Relaxed point defects in Mg2CuZn (Fm-3m)

Each is one defect in a periodic cell, named by the atoms that it adds and removes. Nearby atoms may have rearranged, and its site needn't be the most stable one. Unless it was free, the lattice is the bulk crystal's, which may come from another functional.

One Mg vacancy (Cu16Mg31Zn16), relaxed in r2SCAN:
63
Lattice="-6.3703 6.3703 -6.3703 6.3703 6.3703 -6.3703 6.3703 -6.3703 -6.3703" pbc="T T T"
Mg 4.911 4.911 -17.425
Zn 3.267 3.267 -15.99
Mg 4.755 4.755 -14.311
Mg 4.645 1.499 -14.2
Mg 1.499 4.645 -14.2
Cu 9.414 3.296 -12.852
Cu 3.296 9.414 -12.852
Zn 6.434 3.267 -12.822
Zn 3.267 6.434 -12.822
Cu 0.115 0.115 -12.626
Cu 3.07 3.07 -12.626
Cu 6.259 6.259 -12.599
Zn 2.603 0.582 -12.158
Zn 0.582 2.603 -12.158
Mg 4.645 -1.46 -11.241
Mg -1.46 4.645 -11.241
Mg 4.967 1.593 -11.148
Mg 7.963 1.593 -11.148
Mg 10.959 1.593 -11.148
Mg 4.645 4.645 -11.055
Mg 1.593 4.967 -11.148
Mg 1.593 7.963 -11.148
Mg 1.593 10.959 -11.148
Zn 0.582 0.582 -10.138
Zn 2.603 2.603 -10.138
Cu 3.07 0.115 -9.67
Cu 0.115 3.07 -9.67
Zn 6.289 6.289 -9.619
Zn 3.267 -3.249 -9.474
Zn 6.434 -0.081 -9.474
Zn -3.249 3.267 -9.474
Zn -0.081 6.434 -9.474
Cu 9.414 -0.111 -9.444
Cu 6.512 3.296 -9.444
Cu 3.296 6.512 -9.444
Cu -0.111 9.414 -9.444
Mg 1.499 -1.46 -8.096
Mg -1.46 1.499 -8.096
Mg 4.645 1.686 -8.096
Mg 1.686 4.645 -8.096
Mg 4.755 -1.57 -7.985
Mg 7.963 1.593 -7.963
Mg -1.57 4.755 -7.985
Mg 1.593 7.963 -7.963
Mg 4.8 4.8 -7.94
Mg 4.911 -4.684 -7.83
Mg 1.593 1.593 -7.774
Mg -4.684 4.911 -7.83
Cu 6.259 0.142 -6.482
Zn 6.289 3.121 -6.452
Cu 0.142 6.259 -6.482
Zn 3.121 6.289 -6.452
Zn 3.267 -0.081 -6.306
Zn -0.081 3.267 -6.306
Cu 3.296 3.296 -6.229
Mg 1.593 -1.593 -4.778
Mg -1.593 1.593 -4.778
Mg 1.593 1.593 -4.778
Mg 4.778 1.593 -4.778
Mg 1.593 4.778 -4.778
Cu 3.296 -0.111 -3.327
Cu -0.111 3.296 -3.327
Mg 1.593 1.593 -1.782

One Cu vacancy (Cu15Mg32Zn16), relaxed in r2SCAN:
63
Lattice="-6.3703 6.3703 -6.3703 6.3703 6.3703 -6.3703 6.3703 -6.3703 -6.3703" pbc="T T T"
Mg 4.77 4.77 -14.327
Cu 3.168 3.168 -12.741
Zn 6.37 3.185 -12.741
Zn 3.185 6.37 -12.741
Mg 1.577 1.577 -11.164
Mg 4.77 4.77 -11.154
Mg 4.784 1.601 -11.14
Mg 7.957 1.601 -11.14
Mg 1.601 4.784 -11.14
Mg 1.601 7.957 -11.14
Cu 3.168 0 -9.573
Zn 6.37 0 -9.555
Cu 9.573 0 -9.573
Cu 0 3.168 -9.573
Zn 3.185 3.185 -9.555
Zn 0 6.37 -9.555
Cu 0 9.573 -9.573
Zn 0 0 -9.51
Cu 6.37 3.202 -9.538
Cu 3.202 6.37 -9.538
Mg 1.601 -1.601 -7.957
Mg 4.77 -1.586 -7.971
Mg 7.971 -1.586 -7.971
Mg -1.601 1.601 -7.957
Mg 1.601 1.601 -7.957
Mg 4.77 1.586 -7.971
Mg 7.971 1.586 -7.971
Mg -1.586 4.77 -7.971
Mg 1.586 4.77 -7.971
Mg -1.586 7.971 -7.971
Mg 1.586 7.971 -7.971
Mg 4.793 4.793 -7.947
Cu 3.202 -3.202 -6.37
Zn 6.37 -3.139 -6.37
Cu 0 0 -6.37
Zn 3.185 0 -6.37
Cu 6.37 0 -6.37
Zn 6.37 3.139 -6.37
Cu -3.202 3.202 -6.37
Zn 0 3.185 -6.37
Cu 3.202 3.202 -6.37
Zn -3.139 6.37 -6.37
Cu 0 6.37 -6.37
Zn 3.139 6.37 -6.37
Mg 4.793 -4.793 -4.793
Mg 1.601 -1.601 -4.784
Mg 4.77 -1.586 -4.77
Mg -1.601 1.601 -4.784
Mg 1.601 1.601 -4.784
Mg 4.77 1.586 -4.77
Mg -4.793 4.793 -4.793
Mg -1.586 4.77 -4.77
Mg 1.586 4.77 -4.77
Mg 4.793 4.793 -4.793
Zn 3.185 -3.185 -3.185
Zn 0 0 -3.231
Cu 3.168 0 -3.168
Zn -3.185 3.185 -3.185
Cu 0 3.168 -3.168
Zn 3.185 3.185 -3.185
Mg 1.577 -1.577 -1.577
Mg -1.577 1.577 -1.577
Mg 1.577 1.577 -1.577

One Zn vacancy (Cu16Mg32Zn15), relaxed in r2SCAN:
63
Lattice="-6.3703 6.3703 -6.3703 6.3703 6.3703 -6.3703 6.3703 -6.3703 -6.3703" pbc="T T T"
Cu 6.369 3.187 -15.924
Mg 4.796 4.799 -14.41
Mg 4.794 1.576 -14.292
Mg 7.942 1.673 -14.312
Mg 1.573 4.797 -14.292
Mg 1.67 7.945 -14.312
Cu 3.184 3.187 -12.815
Zn 3.035 0.062 -12.678
Zn 0.059 3.038 -12.678
Zn 6.308 3.335 -12.678
Zn 3.332 6.311 -12.678
Cu 0.189 0.192 -12.548
Cu 6.178 6.181 -12.548
Mg 4.794 -1.552 -11.164
Mg 4.839 1.531 -11.209
Mg 7.922 1.576 -11.164
Mg 11.068 1.574 -11.166
Mg -1.555 4.797 -11.164
Mg 1.528 4.842 -11.209
Mg 1.573 7.925 -11.164
Mg 1.571 11.071 -11.166
Mg 7.942 -1.571 -11.068
Mg -1.574 7.945 -11.068
Mg 1.802 1.805 -10.935
Mg 4.565 4.568 -10.935
Zn 0.059 0.062 -9.702
Zn 6.308 6.311 -9.702
Zn 3.184 -3.184 -9.554
Cu 6.369 -3.184 -9.554
Zn 9.554 -3.184 -9.554
Cu 3.184 -0.075 -9.554
Cu 9.554 0.001 -9.554
Cu -0.078 3.187 -9.554
Cu 6.445 3.187 -9.554
Cu 3.184 6.448 -9.554
Zn 6.308 0.062 -9.405
Zn 0.059 6.311 -9.405
Mg 4.565 1.805 -8.172
Mg 1.802 4.568 -8.172
Mg 4.796 -1.67 -7.941
Mg 1.573 -1.552 -7.943
Mg 1.528 1.531 -7.898
Mg -1.555 1.576 -7.943
Mg -1.673 4.799 -7.941
Mg 4.839 4.842 -7.898
Mg 7.922 4.797 -7.943
Mg 4.794 7.925 -7.943
Cu 6.178 0.192 -6.559
Cu 0.189 6.181 -6.559
Cu 3.184 -3.184 -6.368
Zn 3.332 0.062 -6.429
Zn 6.308 3.038 -6.429
Cu -3.187 3.187 -6.368
Zn 0.059 3.335 -6.429
Zn 3.035 6.311 -6.429
Cu 3.184 3.187 -6.292
Mg 1.67 -1.571 -4.796
Mg 1.573 1.576 -4.815
Mg -1.574 1.673 -4.796
Mg 4.794 4.797 -4.815
Zn 3.184 -3.184 -3.183
Cu 3.184 0.001 -3.183
Mg 1.571 1.574 -1.669
